Relaxed structures: AgCd2GaTe4

Biaxial strain was applied to AgCd2GaTe4 in the (001) plane. Positive strain is tensile. The atoms and the rest of the lattice relaxed, so that the only stress is the imposed one.

AgCd2GaTe4 (I-42m), relaxed in HSE06 (our DFT code):
{"group": "I-42m", "cell": {"a": 6.476, "c": 12.63}, "sites": [["Ag", "2a", 0, 0, 0], ["Cd", "4d", 0, 0.5, 0.25], ["Ga", "2b", 0, 0, 0.5], ["Te", "8i", 0.2383, 0.2383, 0.618]]}

AgCd2GaTe4 (I-42m), relaxed in MS1 (VASP):
{"group": "I-42m", "cell": {"a": 6.428, "c": 12.645}, "sites": [["Ag", "2a", 0, 0, 0], ["Cd", "4d", 0, 0.5, 0.25], ["Ga", "2b", 0, 0, 0.5], ["Te", "8i", 0.242, 0.242, 0.6174]]}

AgCd2GaTe4 (I-42m), -0.5% biaxial strain in the (001) plane, relaxed in HSE06 (our DFT code):
{"group": "I-42m", "cell": {"a": 6.444, "c": 12.71}, "sites": [["Ag", "2a", 0, 0, 0], ["Cd", "4d", 0, 0.5, 0.25], ["Ga", "2b", 0, 0, 0.5], ["Te", "8i", 0.2385, 0.2385, 0.618]]}

AgCd2GaTe4 (I-42m), -0.5% biaxial strain in the (001) plane, relaxed in PBEsol (our DFT code):
{"group": "I-42m", "cell": {"a": 6.346, "c": 12.65}, "sites": [["Ag", "2a", 0, 0, 0], ["Cd", "4d", 0, 0.5, 0.25], ["Ga", "2b", 0, 0, 0.5], ["Te", "8i", 0.2423, 0.2423, 0.6178]]}

AgCd2GaTe4 (I-42m), -0.5% biaxial strain in the (001) plane, relaxed in r2SCAN (our DFT code):
{"group": "I-42m", "cell": {"a": 6.432, "c": 12.702}, "sites": [["Ag", "2a", 0, 0, 0], ["Cd", "4d", 0, 0.5, 0.25], ["Ga", "2b", 0, 0, 0.5], ["Te", "8i", 0.2393, 0.2393, 0.6177]]}

AgCd2GaTe4 (I-42m), -0.5% biaxial strain in the (001) plane, relaxed in MS1 (VASP):
{"group": "I-42m", "cell": {"a": 6.395, "c": 12.727}, "sites": [["Ag", "2a", 0, 0, 0], ["Cd", "4d", 0, 0.5, 0.25], ["Ga", "2b", 0, 0, 0.5], ["Te", "8i", 0.2422, 0.2422, 0.6173]]}

AgCd2GaTe4 (I-42m), +0.5% biaxial strain in the (001) plane, relaxed in HSE06 (our DFT code):
{"group": "I-42m", "cell": {"a": 6.508, "c": 12.548}, "sites": [["Ag", "2a", 0, 0, 0], ["Cd", "4d", 0, 0.5, 0.25], ["Ga", "2b", 0, 0, 0.5], ["Te", "8i", 0.238, 0.238, 0.618]]}

AgCd2GaTe4 (I-42m), +0.5% biaxial strain in the (001) plane, relaxed in PBEsol (our DFT code):
{"group": "I-42m", "cell": {"a": 6.41, "c": 12.481}, "sites": [["Ag", "2a", 0, 0, 0], ["Cd", "4d", 0, 0.5, 0.25], ["Ga", "2b", 0, 0, 0.5], ["Te", "8i", 0.2419, 0.2419, 0.6177]]}

AgCd2GaTe4 (I-42m), +0.5% biaxial strain in the (001) plane, relaxed in r2SCAN (our DFT code):
{"group": "I-42m", "cell": {"a": 6.496, "c": 12.534}, "sites": [["Ag", "2a", 0, 0, 0], ["Cd", "4d", 0, 0.5, 0.25], ["Ga", "2b", 0, 0, 0.5], ["Te", "8i", 0.2388, 0.2388, 0.6178]]}

AgCd2GaTe4 (I-42m), +0.5% biaxial strain in the (001) plane, relaxed in MS1 (VASP):
{"group": "I-42m", "cell": {"a": 6.459, "c": 12.567}, "sites": [["Ag", "2a", 0, 0, 0], ["Cd", "4d", 0, 0.5, 0.25], ["Ga", "2b", 0, 0, 0.5], ["Te", "8i", 0.2418, 0.2418, 0.6174]]}

AgCd2GaTe4 (I-42m), +1% biaxial strain in the (001) plane, relaxed in HSE06 (our DFT code):
{"group": "I-42m", "cell": {"a": 6.541, "c": 12.466}, "sites": [["Ag", "2a", 0, 0, 0], ["Cd", "4d", 0, 0.5, 0.25], ["Ga", "2b", 0, 0, 0.5], ["Te", "8i", 0.2378, 0.2378, 0.618]]}

AgCd2GaTe4 (I-42m), +1% biaxial strain in the (001) plane, relaxed in PBEsol (our DFT code):
{"group": "I-42m", "cell": {"a": 6.442, "c": 12.396}, "sites": [["Ag", "2a", 0, 0, 0], ["Cd", "4d", 0, 0.5, 0.25], ["Ga", "2b", 0, 0, 0.5], ["Te", "8i", 0.2418, 0.2418, 0.6177]]}

AgCd2GaTe4 (I-42m), +1% biaxial strain in the (001) plane, relaxed in r2SCAN (our DFT code):
{"group": "I-42m", "cell": {"a": 6.528, "c": 12.448}, "sites": [["Ag", "2a", 0, 0, 0], ["Cd", "4d", 0, 0.5, 0.25], ["Ga", "2b", 0, 0, 0.5], ["Te", "8i", 0.2386, 0.2386, 0.6178]]}

AgCd2GaTe4 (I-42m), +1% biaxial strain in the (001) plane, relaxed in MS1 (VASP):
{"group": "I-42m", "cell": {"a": 6.491, "c": 12.492}, "sites": [["Ag", "2a", 0, 0, 0], ["Cd", "4d", 0, 0.5, 0.25], ["Ga", "2b", 0, 0, 0.5], ["Te", "8i", 0.2416, 0.2416, 0.6174]]}

AgCd2GaTe4 (I-42m), +1% biaxial strain in the (001) plane, other dimensions held, relaxed in HSE06 (our DFT code):
{"group": "I-42m", "cell": {"a": 6.541, "c": 12.63}, "sites": [["Ag", "2a", 0, 0, 0], ["Cd", "4d", 0, 0.5, 0.25], ["Ga", "2b", 0, 0, 0.5], ["Te", "8i", 0.2376, 0.2376, 0.618]]}

AgCd2GaTe4 (I-42m), +1% biaxial strain in the (001) plane, other dimensions held, relaxed in PBEsol (our DFT code):
{"group": "I-42m", "cell": {"a": 6.442, "c": 12.566}, "sites": [["Ag", "2a", 0, 0, 0], ["Cd", "4d", 0, 0.5, 0.25], ["Ga", "2b", 0, 0, 0.5], ["Te", "8i", 0.2418, 0.2418, 0.6177]]}

AgCd2GaTe4 (I-42m), +1% biaxial strain in the (001) plane, other dimensions held, relaxed in r2SCAN (our DFT code):
{"group": "I-42m", "cell": {"a": 6.528, "c": 12.62}, "sites": [["Ag", "2a", 0, 0, 0], ["Cd", "4d", 0, 0.5, 0.25], ["Ga", "2b", 0, 0, 0.5], ["Te", "8i", 0.2385, 0.2385, 0.6178]]}

AgCd2GaTe4 (I-42m), +1% biaxial strain in the (001) plane, other dimensions held, relaxed in MS1 (VASP):
{"group": "I-42m", "cell": {"a": 6.491, "c": 12.647}, "sites": [["Ag", "2a", 0, 0, 0], ["Cd", "4d", 0, 0.5, 0.25], ["Ga", "2b", 0, 0, 0.5], ["Te", "8i", 0.2415, 0.2415, 0.6173]]}
